As3Se4 (R-3m)

The starting structure is a guess, made by putting other elements into another crystal's structure, and relaxing or resizing it with learned potentials.

Our DFT code relaxed the cell in r2SCAN+D3(BJ), with our DFT code's soft PAW datasets, plane waves to 500 eV, Gaussian smearing of 0.1 eV. That geometry also served for RPA@r2SCAN (VASP). A copy was also relaxed with the hybrid HSE06+D3(BJ) (our DFT code) and rVV10 (our DFT code).

Computing times, on virtual CPUs of a shared Intel Xeon server
Method | k-points | One run
r2SCAN+D3(BJ) (our DFT code) | 10×10×10 | 2.4 min on 1 CPU
r2SCAN+D3(BJ) (VASP) | 10×10×10 | not given
rVV10 (our DFT code) | 10×10×10 | 2.3 min on 1 CPU
LAK (VASP) | 10×10×10 | not given
HSE06+D3(BJ) (our DFT code) | 8×8×8 | 1.9 min on 12 CPUs
RPA@r2SCAN (VASP) | n/a | not given
One run is the wall time to compute the 7-atom cell from scratch, at fixed geometry with those k-points, plus any analysis of its bands, orbitals and charges, which differs between methods. The RPA's time for a cell covers about twenty starts of its program, on the primitive cell and several k-meshes, which count as one run.

The RPA's numerical error is about 5 meV per atom in a crystal with a clear gap and 15 in one without, or at times three times that, so it doesn't resolve smaller differences. HSE06+D3(BJ) (our DFT code): In tests on layered crystals, this functional made a layer's own lattice about 1% too small, and put the layers about 3% too close. HSE06+D3(BJ) tends to make a metal's bands too wide and its moments too large, so a GGA is often nearer to measurement. The density of states is a broadened average over interpolated bands, and can be 20% or more from the value at the Fermi level itself.

Property | r2SCAN+D3(BJ) | HSE06+D3(BJ) | rVV10 | RPA@r2SCAN
Formation energy (eV/atom) | 0.005 | 0.011 | −0.029 | 0.036
Volume per atom (Å³) | 22.61 | 21.29 | 24.07 | n/a
Density of states at E_F (states/eV per atom) | 0.41 | 0.32 | 0.46 | n/a
Highest phonon at Γ (cm⁻¹) | n/a | n/a | 198 | n/a

It has no band gap in r2SCAN+D3(BJ), and the states at the Fermi level are mainly As p and Se p. It has none in HSE06+D3(BJ) either. VdW-DF2 in the program VASP disagrees on the volume per atom, giving 26.86 Å³.

At 0 K, rVV10 finds it unstable, with imaginary vibration at the zone centre (down to 52i cm⁻¹).

data_As3Se4
_symmetry_space_group_name_H-M 'R-3m'
_symmetry_Int_Tables_number 166
_cell_length_a 3.889
_cell_length_b 3.889
_cell_length_c 36.254
_cell_angle_alpha 90
_cell_angle_beta 90
_cell_angle_gamma 120
loop_
_atom_site_label
_atom_site_fract_x
_atom_site_fract_y
_atom_site_fract_z
As1 0 0 0
As2 0 0 0.4247
Se1 0 0 0.128
Se2 0 0 0.2909